Relaxed point defects in GeBr2F2 (C2/c)

Each is one defect in a periodic cell, named by the atoms that it adds and removes. Nearby atoms may have rearranged, and its site needn't be the most stable one. Unless it was free, the lattice is the bulk crystal's, which may come from another functional.

One F vacancy (Br20F19Ge10, charge +1), loosely relaxed in r2SCAN+rVV10:
49
Lattice="5.2424 -4.7346 -7.2985 -1.6439 7.1019 -7.3846 8.5302 4.7346 7.4706" pbc="T T T"
Br 4.2 2.557 -12.574
F 6.369 2.521 -10.574
Br 4.635 -0.146 -9.246
Ge 6.46 3.51 -9.144
Br 4.538 4.692 -9.12
Br 8.399 4.656 -9.075
Ge -0.184 5.971 -9.007
F 6.528 2.357 -7.855
F 3.934 2.308 -6.867
F 3.883 -2.464 -6.794
F 3.869 7.067 -6.723
F 11.04 4.79 -6.635
Br 8.9 6.931 -5.88
Br 1.995 0.053 -5.62
Br 8.951 2.538 -5.634
Ge 3.913 1.23 -5.511
Br 1.998 4.775 -5.458
Br 5.819 0.04 -5.36
Ge 3.901 5.98 -5.369
Ge 10.901 3.604 -5.346
Br 5.854 4.859 -5.305
F 3.876 2.292 -4.138
F 10.842 4.655 -3.967
F 3.862 7.048 -4.003
F 8.183 0.1 -3.189
F 8.193 4.881 -3.163
F 1.309 2.255 -3.057
F 8.137 9.821 -2.997
Br 6.221 2.317 -1.887
Ge 8.133 1.135 -1.8
Ge 1.307 3.426 -1.77
Ge 8.203 5.93 -1.782
Br 6.267 7.084 -1.812
Br 10.115 7.132 -1.757
Br 10.065 2.298 -1.657
Br 3.309 0.084 -1.569
Br 3.243 4.551 -1.643
F 8.097 0.023 -0.468
F 1.224 2.347 -0.397
F 8.257 4.833 -0.443
F 8.279 9.575 -0.245
F 5.671 4.785 0.662
Ge 12.589 0.585 1.015
Br 3.684 2.522 1.782
Br 7.55 2.401 1.942
Ge 5.646 3.614 1.94
Br 7.573 7.168 2.072
F 5.718 4.58 3.385
Br 7.861 4.7 5.918

One F vacancy (Br20F19Ge10, charge -1), loosely relaxed in r2SCAN+rVV10:
49
Lattice="5.2424 -4.7346 -7.2985 -1.6439 7.1019 -7.3846 8.5302 4.7346 7.4706" pbc="T T T"
Br 4.2 2.559 -12.888
F 6.653 2.34 -10.419
Br 4.586 4.587 -9.358
Br 4.635 -0.041 -9.32
Ge 6.534 3.478 -9.121
Br 8.442 4.659 -8.951
Ge -0.363 5.939 -9.027
F 6.474 2.45 -7.721
F 3.878 2.251 -6.853
F 3.795 -2.344 -6.82
F 10.827 4.654 -6.813
F 3.934 7.051 -6.815
Br 1.984 4.834 -5.57
Br 1.925 0.088 -5.507
Ge 3.878 1.199 -5.474
Br 8.928 2.43 -5.489
Ge 3.931 5.957 -5.468
Br 5.814 0.048 -5.375
Ge 10.831 3.643 -5.41
Br 5.86 4.804 -5.392
Br 8.831 7.233 -5.419
Ge 3.868 -3.028 -5.125
F 3.919 2.308 -4.139
F 3.947 7.035 -4.106
F 10.823 4.691 -4.036
F 8.243 0.106 -3.2
F 1.333 2.429 -3.189
F 8.26 4.663 -3.119
F 8.279 9.71 -3.002
Br 6.361 7.052 -2.029
Br 6.284 2.274 -1.878
Ge 1.309 3.536 -1.85
Ge 8.293 5.899 -1.905
Ge 8.194 1.074 -1.755
Br 10.23 7.03 -1.793
Br 3.264 4.662 -1.744
Br 3.217 -0.004 -1.52
Br 10.129 2.158 -1.418
F 8.034 -0.13 -0.518
F 1.304 2.499 -0.467
F 8.254 4.939 -0.453
F 8.215 9.442 -0.335
F 5.604 4.554 0.551
Br 3.658 2.344 1.835
Ge 5.62 3.46 1.903
Br 7.57 2.322 1.956
Br 7.493 7.173 2.003
F 5.638 4.538 3.266
Br 7.869 4.68 5.683

One Br vacancy (Br19F20Ge10, charge +1), loosely relaxed in r2SCAN+rVV10:
49
Lattice="5.2424 -4.7346 -7.2985 -1.6439 7.1019 -7.3846 8.5302 4.7346 7.4706" pbc="T T T"
F 6.484 2.37 -10.473
Br 4.635 -0.213 -9.354
Ge -0.204 5.91 -9.201
Ge 6.542 3.417 -9.095
Br 4.638 4.626 -9.092
Br 8.475 4.569 -9.012
F 6.517 2.314 -7.746
F 3.846 1.978 -6.937
F 10.869 4.963 -6.772
F 3.966 7.076 -6.771
F 3.936 -2.513 -6.647
Ge 4.215 1.011 -5.571
Br 8.913 2.672 -5.561
Br 2.083 4.725 -5.625
Br 2.153 -0.296 -5.516
Br 6.082 -0.156 -5.504
Ge 10.81 3.874 -5.423
Ge 3.957 5.959 -5.443
Br 5.908 4.827 -5.326
Br 8.528 7.494 -5.344
F 3.993 2.044 -4.217
F 10.759 4.978 -4.086
F 3.893 6.989 -4.051
F 4.204 -2.528 -3.99
F 1.363 2.277 -3.342
F 8.202 0.117 -3.184
F 8.579 9.607 -3.179
F 8.181 4.787 -2.973
Ge 1.309 3.343 -1.965
Ge 8.21 1.149 -1.79
Br 6.272 2.295 -1.848
Br 3.237 4.481 -1.778
Br 6.269 7.065 -1.785
Br 10.142 2.316 -1.671
Br 3.343 -0.033 -1.597
Ge 8.182 5.892 -1.635
Br 10.132 7.021 -1.601
F 1.22 2.244 -0.623
F 8.231 0.037 -0.459
F 8.247 9.472 -0.469
F 8.208 4.862 -0.234
F 5.491 4.736 0.556
Br 3.578 2.463 1.838
Ge 5.49 3.658 1.912
Br 7.376 2.42 1.973
Br 7.45 7.381 2.043
Ge 11.515 2.133 2.278
F 5.563 4.72 3.279
Br 8.002 4.529 5.308

One Br vacancy (Br19F20Ge10, charge -1), loosely relaxed in r2SCAN+rVV10:
49
Lattice="5.2424 -4.7346 -7.2985 -1.6439 7.1019 -7.3846 8.5302 4.7346 7.4706" pbc="T T T"
F 6.566 2.364 -10.511
Br 4.577 4.594 -9.448
Br 4.606 -0.098 -9.2
Ge 6.519 3.49 -9.19
Ge -0.348 5.959 -9.072
Br 8.453 4.639 -9.041
F 6.484 2.449 -7.8
F 3.799 -2.301 -6.831
F 3.865 2.25 -6.841
F 10.821 4.742 -6.766
F 3.891 7.012 -6.809
Ge 4.116 -3.525 -5.507
Br 1.948 0.037 -5.525
Ge 3.883 1.17 -5.477
Br 8.946 2.469 -5.485
Br 1.976 4.781 -5.524
Ge 3.912 5.927 -5.455
Br 5.87 0.114 -5.398
Ge 10.844 3.677 -5.4
Br 5.844 4.78 -5.396
Br 8.601 7.472 -5.342
F 3.97 -2.279 -4.174
F 3.891 2.269 -4.128
F 3.915 7.002 -4.091
F 10.871 4.759 -4.048
F 8.279 0.119 -3.235
F 8.26 4.732 -3.151
F 1.306 2.396 -3.098
F 8.126 9.615 -2.949
Br 6.292 2.271 -1.909
Ge 8.255 5.912 -1.88
Br 6.284 7.009 -1.936
Ge 8.201 1.069 -1.78
Br 10.15 7.113 -1.792
Ge 1.278 3.47 -1.734
Br 3.251 -0.024 -1.645
Br 3.219 4.619 -1.631
Br 10.126 2.174 -1.446
F 8.029 -0.153 -0.563
F 8.268 4.896 -0.468
F 1.289 2.393 -0.376
F 8.211 9.621 -0.234
F 5.667 4.618 0.54
Br 3.691 2.436 1.799
Br 7.606 2.262 1.913
Ge 5.702 3.49 1.871
Br 7.514 7.222 1.989
F 5.737 4.562 3.247
Br 7.903 4.756 5.756

One interstitial F atom (Br20F21Ge10, charge +1), loosely relaxed in r2SCAN+rVV10:
51
Lattice="5.2424 -4.7346 -7.2985 -1.6439 7.1019 -7.3846 8.5302 4.7346 7.4706" pbc="T T T"
Br 4.257 2.449 -12.725
Ge 2.315 3.595 -12.743
F 6.738 2.307 -10.468
Br 4.75 -0.147 -9.395
Br 4.821 4.645 -9.369
Ge 6.72 3.455 -9.17
Ge -0.276 5.759 -9.077
Br 8.655 4.592 -9.014
F 6.653 2.409 -7.775
F 4.092 2.573 -7.164
F 4.031 7.015 -6.819
F 3.925 -2.395 -6.697
F 10.868 4.755 -6.595
Br 2.026 0.349 -6.444
Ge 4.175 1.411 -5.895
Br 5.892 0.06 -5.618
Br 2.037 4.842 -5.549
Ge 3.997 5.954 -5.451
Br 8.885 2.515 -5.428
Br 5.896 4.729 -5.35
Br 8.906 7.187 -5.322
Ge 10.805 3.667 -5.248
F 2.358 -0.744 -4.992
F 3.761 2.199 -4.429
F 4.057 7.026 -4.092
F 4.024 -2.491 -3.951
F 10.774 4.723 -3.868
F 8.182 0.069 -3.155
F 1.374 2.218 -3.22
F 8.183 4.836 -2.982
F 8.334 9.299 -2.868
Ge 1.383 3.343 -1.901
Br 6.248 2.207 -1.796
Br 3.333 4.456 -1.775
Ge 8.197 1.068 -1.736
Br 6.205 7.059 -1.653
Br 3.275 -0.155 -1.62
Br 10.122 2.245 -1.607
Ge 8.003 5.767 -1.544
Br 10.094 6.787 -1.143
F 1.268 2.353 -0.483
F 8.245 -0.05 -0.415
F 8.03 4.607 -0.259
F 8.235 9.446 -0.215
F 5.534 4.675 0.641
Br 3.642 2.41 1.872
Ge 5.558 3.598 2.005
Br 7.513 2.473 2.108
Br 7.464 7.196 2.188
F 5.539 4.691 3.352
Br 7.955 4.498 5.56

One interstitial F atom (Br20F21Ge10, charge -1), loosely relaxed in r2SCAN+rVV10:
51
Lattice="5.2424 -4.7346 -7.2985 -1.6439 7.1019 -7.3846 8.5302 4.7346 7.4706" pbc="T T T"
Br 4.221 2.512 -12.739
F 6.481 2.275 -10.258
Br 4.662 -0.233 -9.333
Br 4.63 4.633 -9.16
Br 8.474 4.667 -9.093
Ge 6.554 3.477 -9.016
F 6.668 2.494 -7.591
F 3.905 6.994 -7.085
F 4.108 2.101 -6.971
F 3.877 -2.463 -6.819
F 10.801 4.712 -6.749
F 1.764 6.995 -5.784
Br 2.029 0.08 -5.63
Br 2.141 4.21 -5.595
Ge 3.379 6.201 -5.593
Ge 4.026 1.133 -5.537
Br 8.821 7.157 -5.481
Br 5.907 -0.106 -5.427
Br 8.876 2.521 -5.435
Ge 10.816 3.651 -5.375
Ge 10.769 8.296 -5.366
Br 5.541 5.128 -5.331
F 3.712 7.206 -4.181
F 3.829 -2.438 -4.107
F 4.108 2.147 -4.137
F 10.842 4.754 -4.033
F 1.38 2.198 -3.155
F 8.217 0.131 -3.097
F 8.256 4.786 -3.115
F 8.12 9.519 -3.113
Br 6.243 7.023 -1.963
Ge 1.37 3.385 -1.889
Br 6.286 2.356 -1.841
Br 3.269 4.587 -1.842
Ge 8.189 5.909 -1.796
Br 3.236 -0.168 -1.73
Ge 8.205 1.192 -1.723
Br 10.116 7.069 -1.656
Ge 8.168 10.577 -1.735
Br 10.143 2.347 -1.621
F 1.354 2.385 -0.468
F 8.241 0.099 -0.384
F 8.192 4.857 -0.414
F 8.13 9.476 -0.399
F 5.674 4.94 0.549
Br 3.667 2.735 1.697
Ge 5.606 3.823 1.879
Br 7.477 2.567 1.982
Br 7.507 7.239 2.007
F 5.626 4.853 3.28
Br 7.885 4.651 5.58

One interstitial Br atom (Br21F20Ge10, charge +1), loosely relaxed in r2SCAN+rVV10:
51
Lattice="5.2424 -4.7346 -7.2985 -1.6439 7.1019 -7.3846 8.5302 4.7346 7.4706" pbc="T T T"
Br 4.029 2.98 -11.87
F 6.425 2.544 -10.211
Br 4.592 -0.161 -9.102
Br 8.55 4.739 -8.967
Ge 6.593 3.643 -8.88
Br 4.677 4.855 -8.94
F 6.62 2.584 -7.512
F 3.967 -2.557 -6.926
F 4.027 2.349 -6.861
F 3.852 7.154 -6.867
F 11.055 4.79 -6.687
Br 2.219 4.48 -6.201
Br 1.953 0.196 -5.765
Ge 3.983 5.958 -5.637
Br 0.404 6.059 -5.595
Br 8.84 7.08 -5.554
Ge 3.93 1.243 -5.51
Br 8.97 2.597 -5.536
Ge 10.947 3.654 -5.375
Br 5.828 0.062 -5.307
Br 5.926 4.936 -5.28
F 3.52 -2.129 -4.262
F 3.875 2.383 -4.2
F 3.472 6.763 -4.202
F 10.96 4.739 -4.017
F 7.995 9.528 -3.329
F 8.164 4.782 -3.162
F 8.195 0.043 -3.055
F 1.309 2.409 -3.15
Br 3.166 -0.13 -1.907
Br 6.226 2.306 -1.906
Br 6.209 6.991 -1.877
Ge 8.128 10.525 -1.917
Ge 8.135 5.832 -1.777
Ge 8.173 1.184 -1.748
Br 10.111 2.328 -1.661
Ge 1.286 3.42 -1.74
Br 10.097 6.954 -1.715
Br 3.178 4.63 -1.638
F 8.251 9.307 -0.683
F 1.307 2.293 -0.419
F 8.144 4.747 -0.427
F 8.154 0.154 -0.342
F 5.542 4.771 0.552
Br 3.555 2.557 1.818
Ge 5.497 3.691 1.907
Ge 12.213 1.351 2.03
Br 7.367 2.437 1.997
Br 7.571 7.136 2.019
F 5.543 4.754 3.275
Br 7.869 4.611 5.618

One interstitial Ge atom (Br20F20Ge11, charge +2), loosely relaxed in r2SCAN+rVV10:
51
Lattice="5.2424 -4.7346 -7.2985 -1.6439 7.1019 -7.3846 8.5302 4.7346 7.4706" pbc="T T T"
Br 3.902 2.209 -12.516
Ge 6.66 3.553 -9.579
Br 4.679 4.595 -9.59
Br 8.537 4.685 -9.153
Br 4.637 -0.395 -9.095
F 6.605 2.153 -8.578
F -0.223 4.941 -7.683
F 4.063 2.427 -6.976
F 3.998 -2.545 -6.84
F 10.735 4.704 -6.683
F 3.557 7.189 -6.182
Ge 1.341 7.543 -6.212
Br 2.079 0.17 -5.708
Ge 3.974 1.368 -5.601
Br 5.93 4.8 -5.615
Br 8.844 2.388 -5.534
Br 1.968 4.706 -5.498
Br 5.908 0.252 -5.357
Ge 10.742 3.586 -5.35
Br 8.692 7.275 -5.418
Ge 3.977 5.743 -5.17
F 3.879 2.513 -4.289
F 3.904 -2.313 -4.136
F 10.656 4.614 -3.954
F 1.547 7.523 -3.917
F 4.037 6.56 -3.657
F 8.073 4.791 -3.053
F 8.19 0.047 -3.038
F 1.384 2.118 -2.994
F 8.301 9.49 -3.012
Br 6.167 2.281 -1.834
Br 3.328 -0.112 -1.714
Ge 8.095 1.12 -1.675
Ge 1.333 3.224 -1.66
Ge 8.242 5.859 -1.7
Br 10.224 6.947 -1.687
Br 6.391 7.148 -1.685
Ge 8.189 10.585 -1.687
Br 3.249 4.392 -1.59
Br 10.04 2.22 -1.472
F 7.92 0.021 -0.334
F 1.415 2.122 -0.272
F 8.267 4.78 -0.339
F 5.761 4.866 0.525
Br 3.585 3.032 1.805
Ge 5.766 3.848 1.913
Ge 12.287 1.259 2.066
Br 7.463 2.419 2.066
Br 7.502 7.286 2.081
F 5.697 4.876 3.296
Br 7.905 4.602 5.589

One interstitial Ge atom (Br20F20Ge11, charge +1, atomic moments summing to 0.8 μB), loosely relaxed in r2SCAN+rVV10:
51
Lattice="5.2424 -4.7346 -7.2985 -1.6439 7.1019 -7.3846 8.5302 4.7346 7.4706" pbc="T T T"
Br 3.874 2.195 -12.435
Br 4.705 4.659 -9.559
Ge 6.679 3.604 -9.48
Br 4.593 -0.334 -9.133
Br 8.575 4.735 -9.095
F 6.589 2.262 -8.4
F 4.055 2.525 -6.98
F 3.97 -2.581 -6.839
F 10.737 4.691 -6.657
F 3.515 6.875 -6.228
Ge 1.571 7.121 -6.082
Br 6.358 4.831 -5.776
Br 2.086 0.269 -5.696
Ge 3.984 1.465 -5.607
Br 8.865 2.325 -5.572
Br 5.889 0.296 -5.377
Ge 10.752 3.532 -5.361
Br 8.676 7.272 -5.408
Br 1.527 4.75 -5.29
Ge 10.649 8.338 -5.303
Ge 4.157 5.334 -5.168
F 3.917 2.637 -4.311
F 3.885 -2.291 -4.152
F 10.67 4.51 -3.932
F 4.252 6.404 -3.775
F 1.623 7.508 -3.751
F 8.219 9.522 -3.151
F 8.163 0.165 -3.064
F 1.387 2.221 -3.051
F 8.148 4.757 -2.987
Br 6.146 2.391 -1.855
Br 3.304 -0.169 -1.81
Ge 8.169 10.593 -1.799
Ge 8.071 1.223 -1.691
Ge 1.303 3.294 -1.687
Ge 8.244 5.876 -1.669
Br 10.196 7.011 -1.674
Br 6.363 7.106 -1.718
Br 3.194 4.501 -1.59
Br 10.045 2.27 -1.457
F 7.868 0.116 -0.371
F 8.202 9.612 -0.372
F 1.349 2.194 -0.331
F 8.292 4.835 -0.28
F 5.759 4.855 0.556
Br 3.569 3.001 1.831
Ge 5.677 3.846 1.956
Br 7.488 7.197 2.037
Br 7.376 2.393 2.081
F 5.691 4.892 3.333
Br 7.912 4.665 5.515

Br in place of one Ge atom (Br21F20Ge9, charge -1), relaxed in r2SCAN+rVV10:
50
Lattice="5.2424 -4.7346 -7.2985 -1.6439 7.1019 -7.3846 8.5302 4.7346 7.4706" pbc="T T T"
Br 4.78 2.951 -12.911
F 2.339 3.105 -10.994
F 6.727 2.36 -10.348
Br 4.687 -0.021 -9.428
Br 4.615 4.549 -9.227
Ge -0.161 5.862 -9.138
Ge 6.59 3.496 -9.049
Br 8.465 4.739 -8.933
F 6.58 2.449 -7.66
F -0.369 5.071 -7.609
F 3.955 2.06 -6.892
F 4.022 7.187 -6.83
F 10.756 4.979 -6.708
Br 2.089 4.923 -5.65
Br 2.087 -0.244 -5.517
Br 5.862 -0.235 -5.505
Ge 3.974 0.982 -5.53
Br 8.826 2.725 -5.453
Ge 4.008 6.082 -5.494
Ge 10.747 3.898 -5.355
Br 5.906 4.887 -5.378
Br 8.287 7.709 -5.433
Br 10.804 8.028 -5.408
F 4.033 2.109 -4.213
F 3.995 7.131 -4.112
F 10.765 4.948 -3.982
F 1.409 2.555 -3.513
F 8.159 0.304 -3.333
F 8.179 5.048 -3
F 8.591 9.249 -2.731
Ge 1.362 3.537 -2.081
Ge 8.143 1.242 -1.871
Br 6.185 2.36 -1.905
Br 3.31 4.651 -1.823
Br 3.418 -0.073 -1.711
Br 6.152 7.175 -1.708
Br 10.045 2.408 -1.649
Ge 8.044 5.955 -1.529
Br 9.956 6.933 -0.912
F 1.314 2.374 -0.805
F 8.092 0.008 -0.659
F 7.833 4.701 -0.344
F 12.391 1.282 0.103
F 5.369 4.899 0.714
Br 3.62 2.469 1.921
Br 7.474 2.53 1.918
Ge 5.525 3.709 1.982
Br 7.386 7.393 2.048
F 5.609 4.738 3.395
Br 8.143 4.536 5.063

Ge in place of one F atom (Br20F19Ge11, charge +1), loosely relaxed in r2SCAN+rVV10:
50
Lattice="5.2424 -4.7346 -7.2985 -1.6439 7.1019 -7.3846 8.5302 4.7346 7.4706" pbc="T T T"
Br 4.219 2.296 -13.057
F 6.417 2.537 -10.619
Br 1.853 2.472 -9.465
Br 4.609 -0.103 -9.348
Ge 6.541 3.482 -9.169
Br 4.638 4.718 -9.105
Br 8.482 4.595 -9.037
Ge -0.634 6.363 -7.977
F 6.479 2.318 -7.885
F 3.817 2.178 -6.924
F 10.966 4.618 -6.799
F 3.95 6.971 -6.713
Br 8.73 6.857 -5.929
Br 8.899 2.474 -5.577
Ge 4.003 1.196 -5.518
Br 2.017 4.722 -5.457
Br 2.14 -0.112 -5.387
Br 5.917 0.03 -5.445
Ge 10.839 3.595 -5.39
Br 5.856 4.724 -5.263
Ge 3.937 5.901 -5.35
F 3.937 2.273 -4.17
F 10.801 4.768 -4.11
F 3.915 6.983 -3.994
Ge 3.382 -1.966 -3.368
F 8.208 0.045 -3.3
F 1.33 2.296 -3.118
F 8.516 9.544 -3.146
F 8.338 4.813 -2.999
Br 6.231 2.255 -1.99
Br 6.441 7.221 -2.009
Ge 8.158 1.089 -1.912
Ge 1.273 3.458 -1.83
Ge 8.36 6.097 -1.845
Br 10.073 2.246 -1.75
Br 3.224 4.569 -1.663
Br 3.046 0.141 -1.18
F 8.078 -0.035 -0.596
F 1.154 2.444 -0.419
F 8.564 5.298 -0.321
F 8.286 9.414 -0.325
F 12.305 2.068 0.293
F 5.786 4.715 0.518
Br 3.774 2.485 1.715
Ge 12.029 1.296 1.846
Br 7.627 2.338 1.832
Ge 5.74 3.572 1.823
Br 7.501 7.167 2.153
F 5.777 4.553 3.258
Br 7.848 4.407 5.47

Ge in place of one F atom (Br20F19Ge11, charge +2, atomic moments summing to 0.8 μB), loosely relaxed in r2SCAN+rVV10:
50
Lattice="5.2424 -4.7346 -7.2985 -1.6439 7.1019 -7.3846 8.5302 4.7346 7.4706" pbc="T T T"
Br 4.347 2.338 -13.132
F 6.255 2.595 -10.654
Br 4.649 -0.239 -9.309
Br 1.766 2.592 -9.347
Ge 6.421 3.528 -9.201
Br 8.384 4.592 -9.055
Br 4.548 4.826 -9.123
Ge -0.707 6.28 -8.083
F 6.328 2.372 -7.915
F 3.932 -2.539 -7.014
F 3.72 2.033 -6.926
F 10.957 4.753 -6.795
F 3.896 7.028 -6.748
Br 8.793 6.984 -5.861
Br 8.913 2.587 -5.558
Ge 4.04 1.119 -5.504
Br 2.027 4.742 -5.478
Br 5.969 -0.02 -5.44
Ge 10.852 3.698 -5.392
Ge 3.929 5.964 -5.378
Br 2.162 -0.22 -5.265
Br 5.862 4.813 -5.31
F 3.994 2.244 -4.199
F 10.846 4.905 -4.139
F 3.876 7.028 -4.011
Ge 3.198 -2.138 -3.38
F 8.252 0.056 -3.234
F 1.411 2.238 -3.201
F 8.354 9.452 -3.15
F 8.401 4.866 -2.974
Ge 8.21 1.111 -1.855
Br 6.284 2.279 -1.944
Ge 1.343 3.365 -1.88
Br 6.334 7.114 -1.92
Ge 8.3 6.082 -1.755
Br 10.13 2.275 -1.713
Br 3.234 4.553 -1.67
Br 3.072 -0.156 -1.415
F 8.169 -0.004 -0.522
F 1.293 2.23 -0.544
F 8.622 5.27 -0.266
F 8.188 9.348 -0.335
F 5.807 4.77 0.542
Br 3.772 2.53 1.688
Ge 12.255 1.172 1.85
Br 7.617 2.351 1.834
Ge 5.744 3.607 1.828
Br 7.505 7.253 2.122
F 5.801 4.57 3.279
Br 7.795 4.454 5.431
